Relaxed surfaces of BaRh6Si4 (P-6m2)

Miller indices refer to the conventional cell with roughly a = 7.1 Å, c = 3.8 Å. A slab's termination, or an adsorbate's site, needn't be the most stable one. Unless it was free, the lattice is the bulk crystal's, which may come from another functional.

A (20-21) slab (5 Ba, 30 Rh and 20 Si atoms), relaxed in r2SCAN with the first 14 atoms held:
55
Lattice="7.1025 0 0 3.5512 9.7794 0 0 0 26.9504" pbc="T T F"
Si 3.551 6.696 11.878
Rh 7.102 6.004 12.733
Si 7.102 8.49 12.682
Rh 3.551 3.213 13.16
Rh 2.163 0.692 13.254
Rh 4.939 0.692 13.254
Ba 7.102 2.955 13.479
Rh 4.972 7.716 13.638
Rh 9.233 7.716 13.638
Si 2.211 5.236 13.682
Si 4.891 5.236 13.682
Si 3.551 9.651 14.268
Si 3.551 1.666 15.073
Rh 7.102 8.959 15.124
Ba 3.551 6.779 7.904
Rh 7.102 0.151 8.119
Si 7.102 2.594 8.188
Rh 7.102 7.232 8.496
Rh 5.712 4.572 8.592
Rh 8.493 4.572 8.592
Si 5.796 9.187 8.885
Si 8.409 9.187 8.885
Rh 2.115 1.849 9.038
Rh 4.987 1.849 9.038
Si 3.551 3.795 9.365
Si 7.102 5.59 10.306
Rh 7.102 3.121 10.49
Rh 3.551 0.234 10.822
Rh 5.655 7.512 10.831
Rh 8.55 7.512 10.831
Ba 3.551 9.766 11.082
Si 2.227 2.289 11.327
Si 4.876 2.289 11.327
Rh 2.151 4.776 11.276
Rh 4.952 4.776 11.276
Rh 3.551 6.178 15.535
Rh 2.179 3.654 15.603
Rh 4.924 3.654 15.603
Ba 7.102 5.951 15.814
Rh 1.43 0.883 15.975
Rh 5.672 0.883 15.975
Si 4.953 8.219 16.163
Si 9.252 8.219 16.163
Si 7.102 2.842 16.609
Rh 3.551 2.088 17.533
Si 3.551 4.649 17.474
Rh 3.551 9.196 17.918
Rh 4.962 6.631 18.007
Rh 9.243 6.631 18.007
Si 1.335 1.46 18.302
Si 5.768 1.46 18.302
Rh 1.415 3.833 18.251
Rh 5.687 3.833 18.251
Si 7.102 5.638 18.824
Ba 7.102 8.915 18.967

A (10-10) slab (4 Ba, 24 Rh and 16 Si atoms), relaxed in r2SCAN with the first 14 atoms held:
44
Lattice="7.1025 0 0 0 7.6029 0 0 0 28.1019" pbc="T T F"
Si 1.34 1.901 12.774
Si 5.762 1.901 12.774
Si 1.34 5.702 12.774
Si 5.762 5.702 12.774
Rh 0 0 13.641
Rh 0 3.801 13.641
Ba 3.551 0 14.051
Ba 3.551 3.801 14.051
Rh 1.388 1.901 15.3
Rh 5.714 1.901 15.3
Rh 1.388 5.702 15.3
Rh 5.714 5.702 15.3
Si 0 0 16.101
Si 0 3.801 16.101
Ba 0 0 7.788
Rh 2.125 1.885 9.252
Rh 4.978 1.885 9.252
Rh 2.125 5.718 9.252
Rh 4.978 5.718 9.252
Si 3.551 0 9.919
Si 3.551 3.801 9.935
Si 0 1.953 10.346
Si 0 5.649 10.346
Rh 1.409 0 11.198
Rh 5.694 0 11.198
Rh 1.422 3.801 11.202
Rh 5.68 3.801 11.202
Rh 3.551 1.891 11.569
Rh 3.551 5.712 11.569
Si 3.551 1.906 16.591
Si 3.551 5.697 16.591
Rh 2.116 0 17.28
Rh 4.987 0 17.28
Rh 2.111 3.801 17.295
Rh 4.992 3.801 17.295
Rh 0 1.89 17.802
Rh 0 5.713 17.802
Si 2.183 1.872 18.865
Si 4.92 1.872 18.865
Si 2.183 5.731 18.865
Si 4.92 5.731 18.865
Rh 3.551 0 19.647
Rh 3.551 3.801 19.639
Ba 0 3.801 20.487

A (11-20) slab (3 Ba, 18 Rh and 12 Si atoms), relaxed in r2SCAN:
33
Lattice="3.8014 0 0 0 12.3019 0 0 0 25.7442" pbc="T T F"
Rh 1.901 7.294 8.043
Rh 0 3.366 8.054
Si 1.901 4.951 8.061
Ba 0 12.145 8.857
Si 0 8.196 9.303
Si 1.901 2.588 9.406
Rh 0 5.754 9.446
Rh 1.901 9.785 9.427
Si 1.901 4.875 10.735
Rh 0 3.252 10.803
Rh 1.901 7.425 10.753
Rh 1.901 1.211 11.411
Rh 0 9.478 11.452
Si 1.901 11.099 11.464
Si 0 2 12.872
Rh 1.901 3.602 12.872
Ba 0 6.195 12.872
Si 1.901 8.738 12.872
Rh 0 11.903 12.872
Rh 1.901 1.211 14.333
Rh 0 9.478 14.293
Si 1.901 11.099 14.28
Rh 0 3.252 14.942
Si 1.901 4.875 15.009
Rh 1.901 7.425 14.991
Si 1.901 2.588 16.338
Rh 0 5.754 16.298
Rh 1.901 9.785 16.317
Si 0 8.196 16.441
Ba 0 12.145 16.887
Rh 0 3.366 17.691
Si 1.901 4.951 17.684
Rh 1.901 7.294 17.701

A (11-21) slab (4 Ba, 24 Rh and 16 Si atoms), relaxed in r2SCAN with the first 19 atoms held:
44
Lattice="8.0558 0 0 -1.3371 7.9441 0 0 0 25.4603" pbc="T T F"
Rh 4.598 1.569 10.754
Si 0.741 4.83 10.754
Rh 1.709 7.101 11.014
Si 6.434 5.631 11.734
Rh 4.485 7.236 11.769
Rh 0.541 0.005 12.052
Si 6.719 1.594 12.052
Ba 3.588 4.242 12.052
Rh 0.784 2.861 12.335
Si 2.691 1.205 12.37
Rh 0.457 5.62 13.09
Rh 6.392 3.69 13.349
Si 2.535 6.951 13.349
Rh 4.84 1.278 13.609
Si 0.172 7.752 14.329
Rh 7.616 1.413 14.364
Rh 2.335 2.126 14.647
Si 0.457 3.715 14.647
Ba 5.382 6.363 14.647
Rh 4.939 1.52 8.093
Si 6.816 2.863 8.349
Rh 1.491 7.303 8.341
Ba 1.863 2.081 8.459
Rh 0.025 4.951 8.6
Si 4.61 3.612 9.171
Rh 2.744 5.129 9.203
Si 3.646 7.419 9.471
Rh 5.493 5.852 9.574
Rh 7.12 0.785 9.712
Si -0.483 7.108 9.672
Rh 6.73 3.515 10.595
Rh 2.552 5.006 14.84
Si 4.565 3.264 14.934
Rh 2.265 7.825 15.776
Si 5.751 1.128 15.985
Rh 0.148 5.863 16.054
Rh 6.692 3.37 16.182
Si 3.293 2.066 16.798
Rh 1.421 3.542 16.899
Rh 4.178 4.219 17.034
Si 2.385 5.802 17.062
Si 6.259 5.347 17.421
Rh 4.47 6.996 17.41
Ba 0.503 0.66 17.765

A (21-31) slab (6 Ba, 36 Rh and 24 Si atoms), relaxed in r2SCAN with the first 24 atoms held:
66
Lattice="8.0558 0 0 0.4567 10.3942 0 0 0 27.111" pbc="T T F"
Rh 4.598 2.491 11.278
Ba 3.588 5.403 11.867
Rh 3.047 0.22 12.131
Si 2.535 8.351 12.447
Si 6.719 2.839 12.528
Rh 0.784 4.136 12.486
Rh 0.457 6.997 12.528
Rh 5.822 0.54 12.828
Rh 0.541 1.301 12.924
Si 2.691 2.542 12.933
Si 8.228 9.37 13.195
Rh 6.392 5.192 13.261
Ba 5.382 8.105 13.85
Rh 4.84 2.922 14.114
Si 3.872 0.658 14.43
Si 0.457 5.541 14.511
Rh 2.577 6.838 14.469
Rh 2.251 9.699 14.511
Rh 7.616 3.242 14.812
Rh 2.335 4.003 14.908
Si 4.485 5.243 14.917
Si 1.509 1.678 15.178
Rh 8.186 7.894 15.244
Ba 6.719 0.413 15.833
Ba 8.467 10.176 7.627
Rh 8.072 5.215 8.42
Si 6.871 3.052 8.607
Rh 5.738 9.097 8.621
Rh 4.991 1.648 8.652
Si 3.643 7.81 8.77
Rh 2.706 5.569 8.891
Si 7.484 7.468 9.041
Si 4.679 4.034 9.179
Rh 5.436 6.301 9.161
Rh 3.247 10.119 9.337
Ba 1.899 2.61 9.514
Rh 1.65 7.909 10.118
Si 4.941 0.161 10.546
Rh 7.098 1.417 10.453
Si 0.803 5.597 10.529
Rh 6.741 4.287 10.629
Si 1.335 10.26 10.872
Rh 4.482 8.261 10.953
Rh 7.267 9.003 10.973
Si 6.434 6.662 11.276
Rh 6.631 5.608 16.031
Rh 3.59 1.997 16.425
Rh 4.316 9.521 16.388
Si 5.778 3.363 16.471
Si 2.223 8.233 16.499
Rh 1.34 5.865 16.843
Rh 4.087 6.655 16.813
Si 6.262 7.909 16.856
Si 3.222 4.406 17.204
Rh 1.445 0.287 17.302
Rh 8.419 8.299 18.014
Si 7.452 6.144 18.224
Si 3.656 0.511 18.366
Rh 5.839 1.788 18.378
Rh 5.456 4.779 18.433
Rh 3.149 8.569 18.689
Rh 5.882 9.32 18.69
Si 7.511 0.066 18.762
Ba 0.629 3.158 18.915
Rh 3.502 2.918 18.962
Si 4.955 7.107 18.983

A (10-11) slab (4 Ba, 24 Rh and 16 Si atoms), relaxed in r2SCAN with the first 16 atoms held:
44
Lattice="7.1025 0 0 3.5512 7.2308 0 0 0 28.4311" pbc="T T F"
Si 7.102 5.487 11.908
Rh 4.972 4.44 12.555
Rh 9.233 4.44 12.555
Rh 5.714 7.168 13.103
Rh 8.491 7.168 13.103
Rh 3.551 2.347 13.848
Si 3.551 6.058 13.789
Ba 7.102 1.999 14.064
Rh 7.102 5.122 14.367
Si 2.211 4.084 15.009
Si 4.891 4.084 15.009
Si 3.551 0.254 15.142
Rh 4.972 6.439 15.788
Rh 9.233 6.439 15.788
Rh 2.163 1.935 16.337
Rh 4.939 1.935 16.337
Rh 7.102 1.001 8.081
Si 2.143 0.114 8.67
Si 4.959 0.114 8.67
Si 7.102 3.271 8.863
Rh 2.104 2.389 9.485
Rh 4.999 2.389 9.485
Rh 5.696 5.151 9.742
Rh 8.509 5.151 9.742
Si 3.551 4.095 10.342
Rh 3.551 0.274 10.625
Ba 3.551 7.199 10.888
Rh 7.102 3.164 11.226
Si 2.236 2.091 11.798
Si 4.867 2.091 11.798
Si 7.102 0.804 17.036
Rh 3.551 4.329 17.038
Ba 7.102 4.009 17.257
Rh 7.102 7.125 17.665
Si 4.977 6.064 18.256
Si 9.228 6.064 18.256
Si 3.551 2.283 18.421
Rh 1.401 1.23 18.949
Rh 5.701 1.23 18.949
Rh 2.111 3.95 19.538
Rh 4.992 3.95 19.538
Rh 3.551 6.236 20.033
Si 7.102 2.842 20.063
Ba 7.102 6.448 20.824
